Relaxed structures from a DFT study of a vacancy of S beside a vacancy of S across the layer in free-standing monolayer 1T-ZrS2

They can include metastable forms and reference structures, such as a clean host or a free molecule. Learned potentials proposed many of the starting structures, and made any amorphous part.

A slab (S70Zr36, net moment 4 μB), relaxed in rev-vdW-DF2:
106
Lattice="21.9866 0 0 -10.9933 19.041 0 0 0 19" pbc="T T F"
S 18.182 4.313 7.913
S 9.162 1.094 8.037
S 12.816 1.093 8.017
S 16.471 1.098 7.984
S 3.719 4.242 8.041
S -1.875 7.401 7.988
S 1.859 7.387 7.993
S -3.698 10.568 8.018
S -0.008 10.57 7.967
S 3.693 10.564 7.992
S 7.357 10.561 8.05
S -5.526 13.733 8.036
S -1.843 13.741 7.981
S 1.837 13.748 7.96
S 5.522 13.733 7.989
S 9.187 13.718 8.047
S -3.669 16.929 8.023
S 0.003 16.94 7.98
S 3.667 16.936 7.963
S 7.357 16.911 7.987
S 11.012 16.873 8.034
S 20.295 1.078 8.082
S 0.054 4.101 8.085
S 7.308 4.227 8.12
S 10.972 4.252 8.086
S 14.626 4.263 8.063
S 5.538 7.398 8.052
S 9.157 7.4 8.111
S 12.804 7.417 8.107
S 16.447 7.416 8.063
S 10.995 10.582 8.109
S 14.63 10.585 8.084
S 12.82 13.771 8.115
S 5.441 1.029 8.158
S -7.33 16.99 8.154
Zr 19.896 3.323 9.238
Zr 18.249 0 9.387
Zr -0.037 6.408 9.393
Zr -1.829 9.546 9.438
Zr 1.831 9.547 9.418
Zr 0.014 12.697 9.423
Zr 3.66 12.696 9.429
Zr -1.798 15.848 9.437
Zr 1.836 15.854 9.422
Zr 5.473 15.854 9.413
Zr 3.644 19.026 9.434
Zr 12.787 3.186 9.528
Zr 16.372 3.186 9.527
Zr 1.995 3.455 9.503
Zr 18.253 6.443 9.528
Zr 3.736 6.472 9.504
Zr 16.461 9.548 9.528
Zr 5.516 9.555 9.502
Zr -3.636 12.667 9.472
Zr 7.309 12.66 9.499
Zr 9.089 15.743 9.497
Zr -5.428 15.772 9.472
Zr 10.831 18.759 9.497
Zr -3.548 19.029 9.473
Zr 0.037 19.029 9.472
Zr 5.57 3.174 9.615
Zr 9.181 3.189 9.566
Zr 7.352 6.361 9.588
Zr 10.989 6.361 9.578
Zr 14.622 6.367 9.564
Zr 9.165 9.519 9.571
Zr 12.811 9.517 9.577
Zr 10.993 12.667 9.583
Zr 14.654 12.669 9.563
Zr -9.125 15.806 9.608
Zr -7.073 18.892 9.763
S 18.377 2.146 10.843
S -1.833 5.226 10.847
S 3.524 2.097 10.92
S 0.005 8.444 10.886
S -1.805 11.63 10.916
S 1.83 11.633 10.892
S -3.623 14.799 10.937
S 0.021 14.798 10.893
S 3.667 14.815 10.889
S 7.287 14.817 10.949
S -1.801 17.952 10.937
S 1.852 17.963 10.914
S 5.516 17.988 10.881
S -9.216 18.112 10.917
S 7.348 2.076 11.017
S 11.002 2.081 10.983
S 14.656 2.081 10.963
S 1.813 5.341 10.967
S 5.468 5.305 11.014
S 9.158 5.279 11.037
S 12.821 5.275 11.02
S 16.494 5.286 10.977
S -3.636 8.482 10.965
S 3.638 8.497 10.954
S 7.303 8.483 11.011
S 10.988 8.466 11.041
S 14.667 8.474 11.019
S -5.463 11.646 10.982
S 12.832 11.645 11.034
S 5.468 11.654 10.951
S 9.132 11.651 11.009
S -7.286 14.813 11.013
S 10.966 14.828 11.008
S 9.107 17.973 10.96
S -5.358 17.902 11.087
